Relaxed crystal structures

SrAgSeF (P4/nmm), relaxed in HSE06:
{"group": "P4/nmm", "origin": 2, "cell": {"a": 4.18, "c": 9.331}, "sites": [["Ag", "2a", 0.75, 0.25, 0], ["Sr", "2c", 0.25, 0.25, 0.3523], ["Se", "2c", 0.25, 0.25, 0.8045], ["F", "2b", 0.75, 0.25, 0.5]]}

BaAgSeF (P4/nmm), relaxed in HSE06:
{"group": "P4/nmm", "origin": 2, "cell": {"a": 4.363, "c": 9.515}, "sites": [["Ag", "2a", 0.75, 0.25, 0], ["Ba", "2c", 0.25, 0.25, 0.3415], ["Se", "2c", 0.25, 0.25, 0.8197], ["F", "2b", 0.75, 0.25, 0.5]]}

LiBaSeF (P4/nmm), relaxed in HSE06:
{"group": "P4/nmm", "origin": 2, "cell": {"a": 4.295, "c": 9.356}, "sites": [["Li", "2a", 0.75, 0.25, 0], ["Ba", "2c", 0.25, 0.25, 0.3358], ["Se", "2c", 0.25, 0.25, 0.8442], ["F", "2b", 0.75, 0.25, 0.5]]}

LiRaSeF (P4/nmm), relaxed in HSE06:
{"group": "P4/nmm", "origin": 2, "cell": {"a": 4.387, "c": 9.521}, "sites": [["Li", "2a", 0.75, 0.25, 0], ["Ra", "2c", 0.25, 0.25, 0.3309], ["Se", "2c", 0.25, 0.25, 0.8512], ["F", "2b", 0.75, 0.25, 0.5]]}

NaRaSeF (P4/nmm), relaxed in HSE06:
{"group": "P4/nmm", "origin": 2, "cell": {"a": 4.524, "c": 10.093}, "sites": [["Na", "2a", 0.75, 0.25, 0], ["Ra", "2c", 0.25, 0.25, 0.3474], ["Se", "2c", 0.25, 0.25, 0.8209], ["F", "2b", 0.75, 0.25, 0.5]]}

NaRaSeF (R-3m), relaxed in HSE06:
{"group": "R-3m", "cell": {"a": 4.695, "c": 34.896}, "sites": [["Ra", "6c", 0, 0, 0.3854], ["F", "6c", 0, 0, 0.3072], ["Na", "6c", 0, 0, 0.1946], ["Se", "6c", 0, 0, 0.1094]]}

KRaSeF (P4/nmm), relaxed in HSE06:
{"group": "P4/nmm", "origin": 2, "cell": {"a": 4.686, "c": 10.629}, "sites": [["K", "2a", 0.75, 0.25, 0], ["Ra", "2c", 0.25, 0.25, 0.3642], ["Se", "2c", 0.25, 0.25, 0.7942], ["F", "2b", 0.75, 0.25, 0.5]]}

KBaSeF (P4/nmm), relaxed in HSE06:
{"group": "P4/nmm", "origin": 2, "cell": {"a": 4.596, "c": 10.457}, "sites": [["K", "2a", 0.75, 0.25, 0], ["Ba", "2c", 0.25, 0.25, 0.3693], ["Se", "2c", 0.25, 0.25, 0.7883], ["F", "2b", 0.75, 0.25, 0.5]]}

BaAgSeF (Cmme), relaxed in HSE06:
{"group": "Cmme", "cell": {"a": 6.232, "b": 6.231, "c": 9.944}, "sites": [["F", "4a", 0.25, 0, 0], ["Ba", "4g", 0, 0.25, 0.1501], ["Se", "4g", 0, 0.25, 0.6993], ["Ag", "4d", 0, 0, 0.5]]}

BaAuSeF (Cmme), relaxed in HSE06:
{"group": "Cmme", "cell": {"a": 6.357, "b": 6.413, "c": 9.383}, "sites": [["F", "4a", 0.25, 0, 0], ["Ba", "4g", 0, 0.25, 0.1537], ["Se", "4g", 0, 0.25, 0.6988], ["Au", "4d", 0, 0, 0.5]]}

RaAgSeF (Cmme), relaxed in HSE06:
{"group": "Cmme", "cell": {"a": 6.388, "b": 6.376, "c": 10.071}, "sites": [["F", "4a", 0.25, 0, 0], ["Ra", "4g", 0, 0.25, 0.1544], ["Se", "4g", 0, 0.25, 0.6935], ["Ag", "4d", 0, 0, 0.5]]}

BaCuSeF (Cmme), relaxed in HSE06:
{"group": "Cmme", "cell": {"a": 6.21, "b": 6.142, "c": 9.51}, "sites": [["F", "4a", 0.25, 0, 0], ["Ba", "4g", 0, 0.25, 0.1586], ["Se", "4g", 0, 0.25, 0.6806], ["Cu", "4d", 0, 0, 0.5]]}
